Relaxed surfaces of YB4 (P4/mbm)

Miller indices refer to the conventional cell with roughly a = 7.1 Å, c = 4.0 Å. A slab's termination, or an adsorbate's site, needn't be the most stable one. Unless it was free, the lattice is the bulk crystal's, which may come from another functional.

A (221) slab (160 B and 40 Y atoms), relaxed in r2SCAN:
200
Lattice="10.7245 0 0 1.3165 17.7503 0 0 0 25.9472" pbc="T T F"
B 3.07 14.996 7.87
B 2.374 16.322 7.874
B 5.334 2.837 8.306
Y 5.067 5.525 8.291
B 2.986 7.257 8.3
B 11.348 11.68 8.31
Y 11.131 14.432 8.259
B 8.983 16.148 8.318
B 3.736 3.128 8.378
B 2.335 5.769 8.378
B 9.749 11.992 8.367
B 8.338 14.653 8.368
B 4.32 1.619 8.688
B 9.73 2.34 8.727
B 1.409 7.103 8.673
B 10.322 10.472 8.658
B 5.026 11.163 8.715
B 7.406 15.976 8.675
Y 1.618 1.633 8.815
Y 10.618 4.858 8.821
Y 7.628 10.494 8.811
B 3.07 13.667 8.8
Y 5.925 13.733 8.806
B 1.271 17.063 8.806
B 7.762 4.906 8.869
B 6.063 8.098 8.865
B 6.697 3.511 8.957
B 2.598 4.219 8.99
B 4.311 8 8.956
B 1.976 12.33 8.988
B 8.608 13.088 8.966
B 10.276 16.909 8.994
B 5.057 9.558 9.143
B 9.718 0.744 9.181
B 8.406 3.255 9.152
B 3.712 12.062 9.171
Y 6.804 0.777 9.271
Y 2.119 9.637 9.255
B 10.918 7.649 9.733
B 10.105 9.164 9.727
B 4.128 0.327 9.781
B 6.243 16.552 9.777
Y 8.137 7.154 10.218
B 6.695 4.741 10.325
B 5.332 7.312 10.323
B 2.003 13.601 10.314
Y 3.48 16.056 10.289
B 11.342 16.214 10.317
B 0.045 0.032 10.384
B 8.411 4.463 10.404
B 6.064 8.891 10.397
B 3.72 13.334 10.376
B 1.767 3.782 10.524
B 7.791 12.652 10.507
B 7.318 3.114 10.634
B 4.332 8.741 10.628
B 2.627 11.973 10.636
B 10.347 17.647 10.645
Y 4.568 3.201 10.935
Y 2.873 6.42 10.932
Y 10.602 12.088 10.919
Y 8.886 15.302 10.922
B 2.996 0.802 11
B 10.703 6.463 10.985
B 9.006 9.659 10.977
B 6.009 15.347 10.993
B 5.564 5.789 11.108
B 11.596 14.674 11.078
B 1.259 0.675 11.273
B 1.984 2.275 11.34
B 0.642 4.804 11.337
B 9.629 5.103 11.286
B 7.278 9.541 11.277
B 8.007 11.147 11.326
B 6.666 13.68 11.328
B 4.934 13.977 11.265
Y 9.866 2.397 11.473
Y 5.162 11.252 11.46
B 7.924 0.362 11.882
B 7.085 1.916 11.874
B 3.206 9.222 11.862
B 2.387 10.79 11.868
Y 11.18 8.765 12.385
Y 6.477 17.647 12.399
B 2.325 0.019 12.495
B 3.055 1.626 12.547
B 0.708 6.062 12.534
B 9.697 6.36 12.484
B 8.356 8.893 12.479
B 9.086 10.495 12.523
B 6.73 14.931 12.537
B 4.99 15.225 12.49
B 4.766 5.367 12.642
B 10.791 14.247 12.623
B 1.33 1.49 12.831
B 10.353 4.708 12.833
B 7.357 10.364 12.823
B 5.65 13.576 12.821
Y 7.53 4.776 12.975
Y 5.827 7.988 12.972
Y 2.839 13.627 12.972
Y 11.835 16.887 12.976
B 6.001 2.4 13.125
B 3.004 8.056 13.114
B 1.303 11.274 13.116
B 9.024 16.938 13.126
B 8.591 7.397 13.305
B 3.883 16.267 13.324
B 4.271 2.269 13.424
B 1.925 6.702 13.413
B 10.302 11.138 13.4
B 7.944 15.583 13.41
B 5.002 3.871 13.468
B 3.661 6.404 13.463
B 11.032 12.745 13.452
Y 8.197 12.867 13.548
B 9.684 15.289 13.457
Y 2.177 3.999 13.563
B 0.246 1.974 14.079
B 10.152 3.542 14.086
B 6.272 10.848 14.073
B 5.434 12.402 14.065
Y 8.195 1.512 14.487
Y 3.491 10.367 14.474
B 5.35 1.617 14.621
B 1.991 7.959 14.61
B 11.373 10.489 14.608
B 8.008 16.834 14.619
B 6.08 3.223 14.67
B 3.728 7.661 14.662
B 1.374 12.089 14.674
B 9.74 16.537 14.682
B 7.794 6.975 14.839
B 10.361 11.962 14.947
B 3.078 15.84 14.869
Y 2.755 0.676 15.029
B 4.352 3.105 14.971
B 2.654 6.3 14.962
Y 10.484 6.344 15.015
Y 8.79 9.563 15.012
Y 5.788 15.212 15.025
B 8.665 15.167 14.955
B 10.731 0.791 15.311
B 9.025 4.023 15.319
B 6.039 9.65 15.313
B 4.327 12.868 15.303
B 5.566 0.112 15.44
B 0.866 8.982 15.423
B 7.294 3.873 15.55
B 4.946 8.301 15.543
B 8.026 5.452 15.624
B 6.663 8.023 15.622
B 2.588 12.732 15.563
B 3.332 14.301 15.63
B 1.946 16.913 15.633
B 10.954 17.181 15.572
Y 5.22 5.61 15.729
Y 11.194 14.459 15.658
B 3.253 3.599 16.221
B 2.44 5.115 16.214
B 9.229 12.436 16.166
B 8.431 13.962 16.17
Y 0.514 3.127 16.692
Y 6.553 11.986 16.676
B 9.646 0.702 16.776
B 8.301 3.206 16.804
B 4.952 9.509 16.796
B 3.64 12.02 16.767
B 0.656 0.434 16.959
B 9.046 4.764 16.991
B 10.759 8.545 16.957
B 6.66 9.253 16.99
B 4.398 13.606 16.953
B 6.066 17.426 16.981
Y 5.73 2.27 17.137
B 7.294 4.666 17.083
Y 2.74 7.906 17.126
B 5.596 7.858 17.078
Y 1.015 11.131 17.132
B 2.678 13.452 17.141
Y 8.749 16.781 17.141
B 11.604 16.847 17.147
B 8.331 1.601 17.232
B 3.628 10.424 17.221
B 3.036 2.291 17.289
B 1.224 5.661 17.274
B 9.037 11.145 17.259
B 7.268 14.538 17.272
B 3.609 0.772 17.58
B 2.009 1.084 17.637
B 10.372 5.507 17.647
B 11.022 6.995 17.569
B 9.621 9.636 17.569
B 8.024 9.927 17.641
B 5.691 14.366 17.629
B 6.336 15.861 17.58
Y 8.291 7.239 17.656
Y 3.542 16.082 17.688
B 1.575 14.192 18.073
B 11.604 15.518 18.078
